Relaxed structures from a DFT study of Au on Zr's site in HfZrO4 (P21)

They can include metastable forms and reference structures, such as a clean host or a free molecule. Learned potentials proposed many of the starting structures, and made any amorphous part.

A periodic cell (AuHf16O64Zr15, charge -3), relaxed in DD-RSH-CAM:
96
Lattice="-0.0046 0 10.5321 10.0993 0 5.2652 -0.0023 10.1551 5.266" pbc="T T T"
O 1.996 0.037 2.076
O 2.922 3.463 3.523
O 5.206 1.275 3.843
O 0.169 6.393 3.797
O 0.093 1.219 3.976
O 7.836 0.768 4.508
O 2.85 5.862 4.54
O 2.871 0.728 4.569
Hf 3.864 2.553 5.075
Hf 1.133 0.055 5.407
Hf 1.192 5.053 5.414
Hf 6.227 0.002 5.456
O 2.121 8.189 5.872
O 7.222 3.245 5.983
O 2.196 3.274 6.021
O 9.743 1.114 6.397
O 4.889 6.329 6.434
O 4.858 1.26 6.473
O 4.879 3.808 6.706
O 2.16 0.732 7.198
O 7.198 0.711 7.197
O 2.186 5.787 7.191
O 7.253 5.798 7.181
Zr 6.227 2.513 7.729
Zr 1.209 7.65 7.696
Zr 6.25 7.567 7.734
Zr 1.186 2.551 7.764
Zr 8.978 5.008 8.047
Zr 3.84 0.01 8.066
Zr 8.973 0.047 8.063
Zr 3.847 5.075 8.073
Zr 3.868 10.067 8.115
O 2.906 3.236 8.613
O 7.878 3.261 8.605
O 2.938 8.216 8.607
O 7.891 8.371 8.604
O 0.157 1.29 9.133
O 5.186 1.27 9.106
O 5.214 6.333 9.079
O 0.154 6.369 9.075
O 0.246 3.819 9.322
O 0.183 8.873 9.316
O 5.235 3.808 9.364
O 5.204 8.889 9.358
O 10.092 3.948 9.481
O 7.823 0.755 9.792
O 2.829 5.856 9.782
O 7.862 5.865 9.796
O 2.823 0.736 9.874
Hf 8.944 2.523 10.346
Hf 3.895 2.533 10.38
Hf 3.842 7.577 10.382
Hf 8.905 7.584 10.352
Hf 1.139 5.133 10.72
Hf 6.262 5.056 10.709
O 2.465 3.678 11.208
O 2.184 8.407 11.216
O 7.223 8.358 11.226
O 7.285 3.298 11.279
O 4.865 1.238 11.738
O 4.919 6.338 11.682
O 9.933 6.312 11.697
O 9.897 1.305 11.794
O 9.86 8.797 11.935
O 4.963 3.79 12.014
O 9.962 3.807 12.019
O 4.864 8.88 11.988
O 7.224 0.729 12.434
O 7.274 5.836 12.448
O 2.211 5.973 12.426
Au 1.941 2.108 12.497
Zr 6.27 2.533 13.041
Zr 6.237 7.615 12.993
Zr 1.16 7.68 12.977
Zr 8.895 0.037 13.35
Zr 3.808 5.048 13.318
Zr 8.945 5.072 13.315
O 7.951 3.287 13.903
O 2.847 8.397 13.874
O 7.892 8.365 13.881
O 5.204 6.348 14.337
O 5.306 3.799 14.62
O 0.128 8.913 14.589
O 5.21 8.889 14.604
O 7.9 5.835 15.08
Hf 3.863 7.586 15.606
Hf 8.909 7.632 15.599
Hf 8.967 2.558 15.682
Hf 6.249 5.051 15.971
Hf 1.117 10.097 15.992
Hf 6.21 10.136 15.965
O 7.233 8.352 16.506
O 9.928 6.439 16.99
O 9.803 3.922 17.058
O 4.866 8.847 17.236
O 9.898 8.947 17.2
